Relaxed point defects in NbVO5 (Pnma)

Each is one defect in a periodic cell, named by the atoms that it adds and removes. Nearby atoms may have rearranged, and its site needn't be the most stable one. Unless it was free, the lattice is the bulk crystal's, which may come from another functional.

O in place of one V atom (Nb16O81V15, charge -2, atomic moments summing to 0.9 μB), loosely relaxed in r2SCAN:
112
Lattice="0 11.1146 6.9835 0 11.1146 -6.9835 -11.9013 0 6.9835" pbc="T T T"
O -1.012 12.451 -4.767
O -5.753 10.962 -3.511
O -3.481 12.663 -3.512
V -1.858 6.854 -3.217
V -1.879 12.408 -3.24
O -1.548 16.44 -2.55
O -1.65 10.864 -2.493
O -1.334 8.086 -2.211
O -1.265 13.662 -2.219
O -5.04 9.616 -1.167
O -7.358 11.284 -1.175
O -5.02 15.386 -1.197
Nb -0.714 4.092 -1.098
Nb -0.722 9.798 -1.05
Nb -0.637 15.153 -1.06
O -0.132 5.719 -0.167
V -7.824 12.593 -0.168
O -2.411 15.225 -0.165
O -0.14 16.862 -0.174
O -2.45 4.077 -0.109
O -2.453 9.562 -0.102
O -0.198 11.292 -0.105
V -4.134 4.265 0.205
O -9.491 12.454 0.214
V -4.078 15.394 0.24
V -4.12 9.781 0.27
O -4.396 5.798 0.926
O -4.371 11.332 0.92
O -4.319 16.871 1.043
Nb -11.286 12.453 1.137
O -4.664 3.035 1.246
O -4.556 14.085 1.214
O -4.585 19.684 1.194
O -6.905 6.961 1.27
O -6.91 12.512 1.265
O -4.607 8.583 1.369
O -10.569 10.885 2.242
O -0.913 6.942 2.262
O -0.989 12.574 2.283
O -0.963 17.996 2.288
Nb -5.242 6.912 2.401
Nb -5.21 12.528 2.396
Nb -5.239 18.171 2.394
O -10.387 8.132 2.57
O -10.403 13.681 2.565
O -3.515 6.95 3.335
V -10.099 9.626 3.293
O -5.819 10.928 3.289
V -10.073 15.197 3.258
O -5.849 5.393 3.351
O -3.524 12.522 3.355
O -5.842 16.565 3.353
O -3.539 18.207 3.378
O -8.392 9.746 3.632
O -6.005 13.788 3.568
O -8.369 15.349 3.587
O -6.075 19.327 3.616
O -6.092 2.653 3.721
O -8.403 4.311 3.711
V -1.821 6.815 3.722
O -6.025 8.163 3.706
V -1.808 12.404 3.694
O -1.468 10.86 4.382
Nb -6.655 9.72 4.528
Nb -6.652 15.348 4.531
O -1.659 16.455 4.516
Nb -6.652 4.164 4.635
Nb -6.622 20.926 4.611
O -11.003 4.18 4.72
O -10.92 15.351 4.741
O -1.372 8.073 4.782
O -10.978 9.742 4.755
O -1.365 13.671 4.789
O -7.607 11.65 5.25
O -7.308 5.873 5.721
O -5.003 15.29 5.718
Nb -0.69 9.694 5.843
O -5.174 10.015 5.83
O -6.824 12.593 5.801
O -7.452 13.8 5.814
O -7.409 16.684 5.852
O -7.539 8.651 6.048
O -7.523 19.499 5.959
O -7.542 2.995 6.068
O -2.506 9.709 6.705
V -7.787 7.108 6.759
O -0.124 11.278 6.804
V -7.825 18.076 6.793
O -9.461 6.902 7.13
O -11.771 8.512 7.143
O -9.494 12.314 7.073
O -11.783 2.949 7.162
V -4.135 9.903 7.209
O -11.717 14.085 7.173
O -9.503 18.038 7.182
O -11.874 19.64 7.202
Nb -11.232 6.929 8.026
Nb -10.915 12.438 8.049
O -4.262 11.344 8.082
Nb -11.29 18.026 8.063
O -6.87 6.982 8.212
O -6.963 12.371 8.406
O -10.536 5.319 9.186
O -10.544 16.449 9.205
O -10.588 10.847 9.301
Nb -5.461 12.557 9.255
O -10.277 8.091 9.518
O -10.253 13.689 9.542
V -10.038 9.577 10.282
V -10.06 15.215 10.259
O -8.365 9.802 10.642
O -10.916 9.597 11.778

O in place of one V atom (Nb16O81V15, charge -4, atomic moments summing to 0.8 μB), loosely relaxed in r2SCAN:
112
Lattice="0 11.1146 6.9835 0 11.1146 -6.9835 -11.9013 0 6.9835" pbc="T T T"
O -1.002 12.56 -4.812
O -3.483 12.526 -3.605
V -1.862 7.106 -3.264
V -1.874 12.655 -3.292
O -6.037 11.347 -3.214
O -1.623 8.597 -2.526
O -1.561 14.184 -2.544
O -1.365 11.365 -2.251
O -1.398 5.844 -2.195
O -1.353 16.963 -2.229
O -5.032 9.712 -1.167
O -5.001 15.297 -1.192
Nb -0.719 4.246 -1.145
Nb -0.72 9.885 -1.055
Nb -0.68 15.276 -1.089
O -7.575 10.891 -0.923
O -0.086 2.644 -0.227
O -0.159 8.204 -0.17
V -7.792 12.403 -0.201
O -0.107 13.788 -0.161
O -0.14 19.359 -0.157
O -2.425 4.198 -0.129
O -2.453 9.85 -0.112
O -2.42 15.397 -0.129
O -11.74 10.992 0.123
V -4.123 4.086 0.209
O -9.456 12.605 0.21
V -4.124 9.624 0.291
V -4.087 15.187 0.266
O -4.273 19.29 0.929
O -4.318 8.077 0.96
O -4.338 13.665 0.968
Nb -11.255 12.606 1.097
O -6.863 6.922 1.228
O -6.868 12.488 1.243
O -4.576 5.309 1.317
O -4.567 16.433 1.313
O -4.636 10.829 1.358
O -10.515 8.609 2.246
O -0.986 12.621 2.237
O -10.601 14.162 2.23
O -0.902 6.985 2.254
O -0.914 18.122 2.274
Nb -5.248 6.882 2.416
Nb -5.333 17.981 2.448
O -10.281 5.828 2.498
O -10.406 11.369 2.548
Nb -5.282 12.521 2.492
V -10.025 4.336 3.248
O -5.781 8.573 3.224
V -10.059 15.43 3.249
O -5.824 3.029 3.339
O -3.509 6.899 3.346
V -10.084 9.874 3.288
O -5.786 14.127 3.298
O -3.52 18.04 3.33
O -5.793 19.7 3.304
O -3.523 12.429 3.354
O -8.404 15.209 3.605
O -6.135 16.932 3.642
O -8.37 4.189 3.694
O -6.067 5.781 3.714
V -1.814 7.078 3.706
O -8.39 9.781 3.657
V -1.818 12.662 3.654
O -6.129 11.373 3.762
O -1.572 8.598 4.444
O -1.589 14.19 4.422
Nb -6.622 9.651 4.538
Nb -6.608 4.114 4.618
Nb -6.575 20.866 4.556
O -10.981 4.25 4.682
O -10.98 9.746 4.743
O -1.261 11.387 4.692
O -10.947 15.397 4.721
Nb -6.764 15.038 4.787
O -7.202 7.841 5.341
O -7.305 2.542 5.719
O -7.151 13.603 5.687
O -4.979 15.424 5.741
O -7.283 19.206 5.712
O -5.062 9.733 5.758
Nb -0.699 9.861 5.838
O -7.609 16.452 6.039
O -7.531 5.339 6.104
O -7.688 10.148 6.33
V -7.767 6.926 6.669
O -2.425 9.91 6.777
V -7.792 17.984 6.752
O -9.518 12.555 6.905
O -9.496 7.024 7.013
O -11.8 5.407 7.128
O -11.772 16.575 7.122
O -9.467 18.225 7.134
O -8.082 9.295 7.239
V -4.105 9.669 7.21
O -11.808 10.981 7.164
O -4.478 13.682 7.857
Nb -11.183 7.024 7.995
Nb -10.875 12.58 7.979
Nb -11.236 18.153 8.029
O -6.818 7.028 8.114
O -4.629 10.891 8.277
O -7.082 12.464 8.432
O -10.496 8.566 9.179
Nb -5.525 12.489 9.193
O -10.43 14.175 9.18
O -10.28 5.81 9.454
O -10.284 11.342 9.507
V -10.02 9.822 10.227
O -8.361 9.663 10.645
O -10.936 9.715 11.68

O in place of one V atom (Nb16O81V15, charge +2, atomic moments summing to 0.8 μB), loosely relaxed in r2SCAN:
112
Lattice="0 11.1146 6.9835 0 11.1146 -6.9835 -11.9013 0 6.9835" pbc="T T T"
O -0.98 12.552 -4.689
O -3.497 12.445 -3.526
V -1.793 7.024 -3.252
V -1.899 12.603 -3.197
O -1.606 8.497 -2.394
O -1.624 14.127 -2.395
O -1.319 5.731 -2.278
O -1.375 11.313 -2.152
O -1.603 17.074 -2.13
Nb -0.898 15.575 -1.254
O -4.927 9.859 -1.207
O -4.961 15.18 -1.171
Nb -0.622 4.158 -1.122
Nb -0.726 9.781 -1.095
O -7.533 10.929 -0.985
O -0.085 2.591 -0.152
O -2.408 4.203 -0.24
V -7.827 12.409 -0.185
O -0.155 19.237 -0.196
O -0.054 8.222 -0.047
O -2.363 9.785 0
O -2.37 15.256 -0.007
V -4.056 4.025 0.201
O -11.824 10.923 0.234
O -9.484 12.513 0.235
V -4.078 9.658 0.291
V -4.084 15.146 0.315
O -4.463 8.142 0.897
O -4.399 19.255 0.874
O -4.245 2.584 1.052
O -4.373 13.672 1.095
O -4.525 5.358 1.196
Nb -11.26 12.541 1.195
O -6.952 6.893 1.332
O -6.885 12.46 1.254
O -4.578 16.445 1.274
O -4.58 10.864 1.382
O -10.459 8.496 2.184
O -0.969 12.462 2.227
Nb -5.266 6.787 2.323
O -0.895 6.824 2.266
O -10.517 14.052 2.321
O -0.852 18.14 2.295
Nb -5.171 18.151 2.334
Nb -5.305 12.446 2.471
O -10.382 11.262 2.562
O -3.498 7.133 3.212
O -5.833 8.471 3.325
V -10.087 9.749 3.268
V -10.054 15.356 3.322
O -3.455 17.965 3.276
O -5.875 2.901 3.377
O -5.879 14.039 3.394
O -5.707 19.604 3.403
O -3.556 12.363 3.457
O -6.132 0.108 3.586
V -1.85 7.204 3.619
O -6.056 16.87 3.623
O -8.34 4.174 3.692
O -5.886 5.658 3.662
O -8.405 9.644 3.7
O -6.191 11.313 3.722
V -1.88 12.569 3.758
O -8.42 15.107 3.884
O -1.443 8.688 4.276
O -1.596 14.083 4.431
Nb -6.62 9.593 4.495
Nb -6.595 15.405 4.54
O -10.957 4.082 4.637
Nb -6.565 4.056 4.639
Nb -6.528 20.877 4.647
O -11.019 9.608 4.701
O -11.117 15.442 4.68
O -1.284 11.38 4.784
O -8.123 12.58 5.61
O -6.967 13.131 5.654
O -7.384 2.631 5.814
O -5.124 9.914 5.798
O -8.158 11.312 5.772
O -5.059 15.117 5.791
O -7.178 19.179 5.81
O -7.343 8.367 5.903
Nb -0.642 9.759 5.943
O -7.385 5.54 5.95
O -7.46 16.401 6.096
O -10.608 13.388 6.582
O -2.461 9.76 6.69
V -7.743 6.943 6.793
O -11.855 13.764 6.819
V -7.765 17.945 6.781
O -9.47 18.123 7.049
O -11.748 5.374 7.095
O -9.439 6.997 7.134
O -11.639 10.983 7.113
O -11.816 16.479 7.133
V -4.118 9.694 7.164
Nb -11.164 6.955 8.042
Nb -11.181 18.042 8.035
O -6.859 12.509 8.123
O -6.877 6.963 8.277
O -4.447 10.893 8.299
Nb -11.186 12.317 8.378
Nb -5.457 12.468 9.163
O -10.344 13.964 9.16
O -10.196 5.674 9.448
O -10.516 8.401 9.391
O -10.294 16.767 9.41
O -10.162 11.197 9.513
V -9.98 15.306 10.202
V -9.959 9.653 10.369
O -8.32 9.438 10.716
O -10.853 9.755 11.813

Nb in place of one O atom (Nb17O79V16, charge +3), loosely relaxed in r2SCAN:
112
Lattice="0 11.1146 6.9835 0 11.1146 -6.9835 -11.9013 0 6.9835" pbc="T T T"
O -0.981 12.516 -4.877
O -3.538 12.407 -3.625
V -1.84 12.57 -3.356
O -6.189 11.239 -3.254
V -1.77 6.972 -3.237
O -1.465 8.488 -2.578
O -1.501 14.067 -2.627
O -1.307 11.31 -2.344
O -1.369 16.874 -2.273
O -1.346 5.711 -2.126
O -8.813 11.571 -1.255
O -5.196 9.798 -1.184
Nb -0.679 9.774 -1.154
O -5.046 15.239 -1.212
Nb -0.651 15.262 -1.188
Nb -0.676 4.187 -1.07
O -2.466 9.739 -0.349
O -2.41 15.164 -0.278
O -0.085 8.152 -0.216
O -0.056 13.711 -0.189
O -2.323 3.966 -0.057
V -7.953 12.663 -0.123
O -0.219 19.226 -0.105
O -11.63 10.846 0.128
V -4.127 9.676 0.158
V -4.058 15.121 0.172
V -4.05 4.036 0.276
O -4.41 8.214 0.993
O -4.396 13.71 1.043
O -4.331 19.288 0.998
O -4.478 2.661 1.152
O -4.445 5.436 1.157
O -6.903 6.982 1.223
O -4.432 10.974 1.195
O -6.905 12.3 1.22
O -4.366 16.504 1.155
Nb -11.099 12.604 1.308
O -1.013 6.884 2.188
O -10.519 8.549 2.176
O -0.995 12.54 2.228
O -10.44 14.209 2.178
Nb -5.255 6.929 2.323
Nb -5.119 17.854 2.33
O -0.872 17.927 2.3
O -10.071 11.332 2.359
Nb -5.245 12.408 2.395
Nb -5.33 1.346 2.516
O -10.232 5.748 2.469
V -10.042 4.223 3.248
V -10 9.784 3.203
O -3.519 6.873 3.344
V -9.973 15.476 3.274
O -5.766 19.494 3.349
O -3.49 12.319 3.439
O -5.89 13.918 3.419
O -3.439 17.992 3.358
O -6.027 5.593 3.495
O -5.848 8.352 3.476
O -5.934 2.795 3.579
O -8.382 4.027 3.642
O -6.016 11.132 3.558
O -5.868 16.689 3.578
V -1.853 6.995 3.66
O -8.373 9.532 3.67
V -1.805 12.59 3.735
O -8.311 15.312 3.67
O -1.528 8.578 4.379
O -1.575 14.103 4.427
Nb -6.64 20.637 4.424
Nb -6.678 4.222 4.612
Nb -6.628 9.662 4.623
O -10.95 9.809 4.627
Nb -6.577 15.2 4.642
O -10.945 4.211 4.683
O -10.916 15.285 4.708
O -0.895 11.508 4.813
O -5.007 9.738 5.785
O -4.94 15.171 5.782
O -7.495 5.605 5.88
Nb -0.841 9.541 5.911
O -7.457 11.09 5.905
O -7.423 13.883 5.902
O -7.35 16.737 5.851
O -7.508 19.563 5.875
O -7.363 8.349 5.98
O -7.599 2.963 6.057
O -11.631 2.44 6.503
V -7.799 18.098 6.733
V -7.777 6.957 6.85
O -2.436 9.938 6.835
V -7.797 12.472 6.805
O -11.815 16.49 7.092
O -9.491 18.054 7.07
O -11.739 5.294 7.204
O -11.82 10.907 7.158
O -9.48 12.459 7.221
O -9.463 7.045 7.251
V -4.142 9.681 7.261
Nb -11.236 6.983 8.044
Nb -11.242 12.515 8.065
Nb -11.161 17.96 8.104
O -6.816 6.863 8.27
O -4.648 10.899 8.305
O -6.9 12.484 8.268
O -10.558 14.056 9.249
O -10.748 8.573 9.298
O -10.318 5.853 9.562
O -10.407 11.337 9.666
V -10.099 9.783 10.275
O -8.401 9.544 10.488
O -10.85 9.819 11.88
Nb -10.732 11.856 12.702

Nb in place of one O atom (Nb17O79V16, charge +5), loosely relaxed in r2SCAN:
112
Lattice="0 11.1146 6.9835 0 11.1146 -6.9835 -11.9013 0 6.9835" pbc="T T T"
Nb -0.821 10.028 -5.086
O -1.096 12.221 -5.1
O -3.45 12.496 -3.581
V -1.793 12.314 -3.425
V -1.791 7.072 -3.28
O -1.394 10.55 -3.121
O -1.495 16.456 -2.609
O -1.139 13.531 -2.435
O -1.61 8.087 -1.978
Nb -0.738 4.284 -1.261
O -5.017 9.646 -1.272
O -5.222 15.394 -1.153
O -7.364 11.161 -1.131
Nb -0.719 15.218 -1.105
Nb -0.643 9.664 -1.039
O -2.51 15.163 -0.427
O -2.431 4.329 -0.338
O -2.424 9.943 -0.277
O -0.064 11.334 -0.31
V -7.872 12.503 -0.268
O -0.047 5.696 -0.127
O -0.271 16.908 -0.077
O -9.605 12.247 0.113
O -0.014 14.032 0.15
V -4.082 4.206 0.227
V -4.092 9.757 0.168
V -4.144 15.328 0.171
O -4.55 11.155 1.024
O -4.501 5.592 1.079
O -4.373 8.377 1.115
Nb -11.169 12.703 1.094
O -4.48 13.97 1.13
O -4.284 16.752 1.071
O -4.459 19.548 1.108
O -4.271 2.824 1.199
O -6.925 7.058 1.175
O -6.952 12.589 1.199
Nb -5.331 7.027 2.339
O -0.968 7.052 2.294
O -10.86 10.711 2.289
O -0.929 12.293 2.33
Nb -5.297 12.529 2.292
Nb -5.285 1.541 2.425
Nb -5.24 18.026 2.38
O -0.851 18.998 2.374
O -10.014 8.119 2.458
O -10.476 13.675 2.566
O -3.542 6.88 3.317
V -9.925 9.534 3.339
O -3.506 12.47 3.31
V -10.069 15.231 3.336
O -3.435 18.136 3.28
O -6.029 5.602 3.45
O -5.96 19.454 3.431
O -5.886 0.044 3.47
O -8.438 4.241 3.472
O -5.929 8.382 3.514
O -5.921 11.163 3.493
O -5.986 13.9 3.479
O -5.859 16.66 3.504
O -5.92 2.84 3.591
O -8.402 15.339 3.592
V -1.898 6.821 3.695
O -8.326 9.92 3.759
V -1.868 12.447 3.756
O -1.252 16.636 4.215
O -1.453 13.888 4.544
Nb -6.593 20.874 4.523
Nb -6.773 4.286 4.585
Nb -6.629 15.255 4.603
O -10.875 4.125 4.748
O -10.961 9.414 4.705
Nb -6.497 9.816 4.683
O -10.9 15.324 4.816
O -1.536 8.141 4.899
O -1.503 11.158 4.944
Nb -0.689 9.585 5.715
O -4.777 9.785 5.704
O -7.65 2.793 5.804
O -7.636 5.627 5.811
O -7.567 13.924 5.84
O -5.091 15.192 5.819
O -7.441 16.746 5.822
O -7.527 19.498 5.803
O -7.361 8.4 5.921
O -7.269 11.16 6.021
V -7.846 18.12 6.694
V -7.81 7.015 6.775
V -7.795 12.562 6.816
O -11.89 2.855 6.956
O -9.607 18.048 7.018
O -9.482 7.086 7.248
O -11.858 8.533 7.214
O -9.48 12.456 7.214
V -4.032 9.818 7.271
O -11.737 19.984 7.347
O -2.169 9.909 7.372
Nb -11.167 18.029 8.048
Nb -11.195 6.893 8.127
O -4.545 11.173 8.081
Nb -11.233 12.44 8.075
O -6.813 6.859 8.169
O -6.865 12.74 8.266
O -10.545 10.885 9.196
O -10.583 5.373 9.284
O -10.763 16.64 9.309
O -10.473 13.802 9.419
O -10.362 8.152 9.584
V -10.033 9.655 10.245
V -10.125 15.253 10.212
O -8.372 9.821 10.577
O -10.968 9.754 11.77

Nb in place of one O atom (Nb17O79V16, charge +7), loosely relaxed in r2SCAN:
112
Lattice="0 11.1146 6.9835 0 11.1146 -6.9835 -11.9013 0 6.9835" pbc="T T T"
O -0.901 12.552 -4.603
O -3.652 12.508 -3.767
V -1.829 6.868 -3.218
V -2.05 12.418 -3.223
O -1.594 5.41 -2.375
O -1.734 10.964 -2.437
O -1.687 16.585 -2.317
O -1.572 8.19 -2.178
O -1.718 13.731 -2.213
O -4.949 9.68 -1.366
O -4.814 15.318 -1.421
O -7.312 11.151 -1.125
Nb -0.781 15.167 -1.141
Nb -0.663 4.18 -1.043
O -7.541 8.592 -0.97
Nb -0.865 9.723 -1.008
O -6.791 13.76 -0.997
V -6.668 12.306 -0.159
O -2.418 3.899 -0.143
O -0.06 16.667 -0.088
V -4.107 4.085 0.029
O -0.188 5.636 0.014
O -2.548 9.962 -0.016
O -2.473 15.149 -0.013
O -0.021 8.413 0.128
V -4.28 9.917 0.144
O -11.74 11.154 0.095
O -0.068 13.932 0.11
V -4.144 15.338 0.131
O -4.447 5.657 0.746
O -5.12 11.526 0.689
O -4.436 16.858 0.82
O -4.654 2.874 1.025
O -4.651 8.628 1.127
O -4.61 19.629 1.079
O -4.871 14.087 1.216
O -6.895 7.045 1.252
Nb -11.334 12.514 1.263
O -7.512 12.456 1.37
Nb -5.119 6.772 2.162
Nb -5.151 18.082 2.231
O -1.084 12.37 2.277
O -0.785 6.851 2.419
O -10.21 8.206 2.425
O -10.033 11.137 2.368
O -0.774 18.027 2.405
Nb -5.272 12.742 2.525
O -9.758 13.509 2.562
O -3.453 6.992 3.117
Nb -8.304 11.995 3.18
O -5.833 16.474 3.196
O -3.482 18.056 3.186
O -6.11 2.694 3.326
O -5.849 5.449 3.303
V -10.092 9.583 3.311
O -6.38 11.161 3.293
V -10.011 15.175 3.274
V -10.072 4.047 3.37
O -5.851 8.221 3.465
O -3.708 12.548 3.466
O -6.601 13.688 3.529
O -6.043 19.23 3.543
O -8.388 4 3.829
V -1.834 6.895 3.765
O -8.412 9.951 3.792
V -1.888 12.425 3.809
O -8.498 15.576 3.908
Nb -6.695 20.713 4.446
Nb -6.589 4.143 4.521
Nb -6.476 9.478 4.538
O -11.179 9.673 4.582
O -11.176 15.074 4.554
Nb -6.611 15.55 4.6
O -1.438 8.25 4.736
O -1.538 11.053 4.675
O -1.356 13.744 4.679
O -10.966 4.276 4.817
O -8.343 12.253 5.025
O -4.907 15.079 5.472
O -4.982 9.965 5.608
O -7.054 17.049 5.7
O -7.319 5.575 5.799
O -7.453 8.44 5.832
Nb -0.595 9.599 5.964
O -7.518 14.481 6.298
V -7.799 6.934 6.708
V -7.991 12.947 6.698
O -11.896 11.192 6.832
V -7.774 18.218 6.781
O -2.368 9.696 6.87
O -9.481 6.875 7.089
V -4.049 9.83 7.125
O -9.437 17.941 7.098
O -11.79 19.471 7.142
O -11.604 2.874 7.161
O -9.509 12.869 7.423
O -6.829 12.245 7.778
O -4.295 11.253 7.951
Nb -11.188 6.954 8.099
O -6.913 6.965 8.139
Nb -11.172 17.844 8.086
Nb -11.348 12.474 8.174
O -10.457 5.202 9.132
O -10.538 10.911 9.219
Nb -5.418 12.444 9.213
O -10.351 16.478 9.302
O -10.315 8.126 9.488
O -10.594 13.718 9.658
V -10.092 9.637 10.234
O -5.982 10.997 10.308
O -8.401 9.755 10.588
O -10.968 9.725 11.717

Nb in place of one O atom (Nb17O79V16, charge +4, atomic moments summing to 0.8 μB), loosely relaxed in r2SCAN:
112
Lattice="0 11.1146 6.9835 0 11.1146 -6.9835 -11.9013 0 6.9835" pbc="T T T"
O -1.097 12.411 -4.888
O -3.588 12.419 -3.544
V -1.773 6.992 -3.254
V -1.893 12.551 -3.315
O -6.22 11.246 -3.24
O -1.46 8.501 -2.593
O -1.473 14.051 -2.638
O -1.343 11.315 -2.305
O -1.349 16.849 -2.293
O -1.357 5.726 -2.116
O -8.877 11.697 -1.252
O -5.175 9.792 -1.196
O -5.013 15.257 -1.242
Nb -0.651 15.262 -1.175
Nb -0.692 4.237 -1.081
Nb -0.657 9.764 -1.142
O -2.447 9.728 -0.343
O -2.392 15.157 -0.278
O -0.068 8.138 -0.227
O -0.046 13.701 -0.19
O -2.311 3.965 -0.053
V -7.926 12.711 -0.082
O -0.225 19.207 -0.101
V -4.109 9.677 0.149
O -11.654 10.846 0.115
V -4.051 15.123 0.159
V -4.044 4.026 0.289
O -4.392 8.217 0.988
O -4.403 13.717 1.03
O -4.339 19.29 0.987
O -4.359 16.503 1.138
O -4.457 2.652 1.165
O -4.438 5.424 1.161
O -6.885 6.974 1.21
O -4.407 10.981 1.184
O -6.861 12.26 1.19
Nb -11.242 12.64 1.375
O -1.017 6.864 2.17
O -10.52 8.558 2.166
O -0.987 12.536 2.232
O -10.449 14.19 2.151
Nb -5.243 6.952 2.314
O -10.119 11.361 2.326
Nb -5.125 17.853 2.314
O -0.866 17.928 2.298
Nb -5.197 12.399 2.405
Nb -5.36 1.335 2.525
O -10.246 5.734 2.489
V -10.013 9.814 3.177
V -10.04 4.208 3.268
O -3.514 6.865 3.342
V -9.963 15.469 3.283
O -3.433 18.009 3.337
O -5.766 19.49 3.335
O -3.481 12.332 3.448
O -5.901 13.909 3.406
O -6.018 5.611 3.483
O -5.851 8.36 3.467
O -5.999 11.132 3.544
O -5.957 2.806 3.559
V -1.847 6.974 3.648
O -8.383 9.579 3.647
O -8.305 15.326 3.644
O -5.853 16.683 3.568
O -8.385 4.023 3.674
V -1.792 12.593 3.738
O -1.516 8.562 4.356
O -1.547 14.1 4.434
Nb -6.63 20.623 4.425
Nb -6.652 4.25 4.596
Nb -6.64 9.671 4.616
O -10.963 9.85 4.602
Nb -6.549 15.195 4.639
O -10.94 4.168 4.71
O -10.885 15.266 4.707
O -0.907 11.495 4.813
O -5.038 9.76 5.8
O -4.94 15.158 5.787
O -7.346 16.742 5.832
O -7.496 5.611 5.868
Nb -0.86 9.5 5.904
O -7.469 11.11 5.878
O -7.439 13.898 5.888
O -7.501 19.567 5.883
O -7.388 8.358 5.959
O -7.492 2.985 6.108
O -11.66 2.41 6.551
V -7.788 18.093 6.725
V -7.778 6.963 6.836
O -2.449 9.921 6.816
V -7.8 12.484 6.789
O -11.802 16.486 7.085
O -9.482 18.047 7.079
O -11.717 5.286 7.209
O -11.803 10.895 7.169
O -9.476 12.457 7.225
O -9.458 7.034 7.262
V -4.154 9.688 7.266
Nb -11.228 6.984 8.052
Nb -11.232 12.514 8.067
Nb -11.139 17.955 8.112
O -6.892 12.482 8.25
O -6.81 6.863 8.252
O -4.628 10.899 8.337
O -10.752 8.566 9.304
O -10.546 14.041 9.264
O -10.315 5.841 9.58
O -10.404 11.33 9.692
V -10.1 9.774 10.288
O -8.404 9.536 10.513
O -10.854 9.826 11.896
Nb -10.792 11.85 12.709

Nb in place of one O atom (Nb17O79V16, charge +6, atomic moments summing to 0.9 μB), loosely relaxed in r2SCAN:
112
Lattice="0 11.1146 6.9835 0 11.1146 -6.9835 -11.9013 0 6.9835" pbc="T T T"
O -0.89 12.555 -4.576
O -3.652 12.535 -3.782
V -1.823 6.866 -3.218
V -2.065 12.42 -3.213
O -1.598 5.399 -2.381
O -1.771 10.955 -2.437
O -1.706 16.581 -2.324
O -1.578 8.172 -2.16
O -1.734 13.719 -2.18
O -4.815 15.301 -1.429
O -4.941 9.691 -1.346
O -7.255 11.151 -1.19
Nb -0.808 15.181 -1.133
Nb -0.667 4.176 -1.039
Nb -0.866 9.732 -1.009
O -6.921 13.9 -0.972
V -6.673 12.37 -0.225
O -2.421 3.869 -0.146
O -0.092 16.693 -0.088
V -4.11 4.1 0.025
O -0.215 5.641 0.019
O -2.526 9.951 0.001
O -2.485 15.165 0.007
O -11.767 11.175 0.092
O -0.064 13.948 0.122
V -4.166 15.351 0.132
V -4.276 9.922 0.176
O -4.415 5.679 0.738
O -5.109 11.476 0.771
O -4.477 16.877 0.8
O -4.692 2.917 1.037
O -4.653 8.626 1.145
O -4.621 19.671 1.142
O -6.89 7.019 1.24
O -4.904 14.084 1.187
Nb -11.331 12.523 1.28
O -7.488 12.394 1.431
Nb -5.125 6.755 2.177
O -10.019 11.132 2.32
O -1.05 12.35 2.28
Nb -5.168 18.097 2.255
O -0.777 6.864 2.426
O -10.187 8.203 2.419
O -0.752 18.048 2.42
Nb -5.28 12.702 2.49
O -9.8 13.515 2.584
O -3.448 7.028 3.121
Nb -8.268 11.985 3.147
O -5.836 16.454 3.174
O -3.472 18.048 3.168
O -6.15 2.644 3.34
O -5.802 5.402 3.277
V -10.092 9.597 3.285
V -10.029 15.167 3.288
O -6.337 11.146 3.397
O -3.691 12.555 3.414
O -5.902 8.17 3.506
O -6.596 13.68 3.523
O -6.047 19.199 3.589
O -8.4 4.035 3.803
V -1.834 6.906 3.767
O -8.414 9.953 3.773
V -1.88 12.422 3.795
O -8.513 15.563 3.927
Nb -6.614 4.117 4.538
O -11.202 9.698 4.537
Nb -6.679 20.742 4.467
Nb -6.482 9.467 4.563
O -11.203 15.082 4.569
Nb -6.61 15.518 4.571
O -1.558 11.045 4.67
O -1.332 13.732 4.674
O -10.967 4.305 4.822
O -1.421 8.241 4.75
O -8.313 12.247 5.052
O -4.904 15.09 5.465
O -4.969 9.905 5.636
O -7.285 5.666 5.731
O -7.039 17.034 5.679
O -7.511 8.502 5.883
Nb -0.584 9.619 5.968
O -7.54 19.679 6.009
O -7.489 14.47 6.305
V -7.805 6.961 6.705
V -7.983 12.936 6.675
O -11.887 11.203 6.808
V -7.765 18.189 6.764
O -2.356 9.652 6.879
O -9.491 6.833 7.082
O -11.896 8.422 7.102
V -4.034 9.834 7.148
O -9.438 17.901 7.079
O -11.755 19.497 7.141
O -11.601 2.887 7.177
O -9.494 12.881 7.449
O -6.811 12.218 7.75
O -4.243 11.292 7.925
Nb -11.186 6.956 8.093
O -6.922 6.979 8.139
Nb -11.159 17.853 8.075
Nb -11.318 12.486 8.153
O -10.468 5.193 9.142
O -10.524 10.892 9.191
Nb -5.434 12.441 9.187
O -10.372 16.459 9.274
O -10.291 8.119 9.477
O -10.605 13.708 9.685
V -10.078 9.635 10.224
O -5.942 10.943 10.242
V -10.088 15.165 10.352
O -8.39 9.762 10.592
O -10.972 9.73 11.697
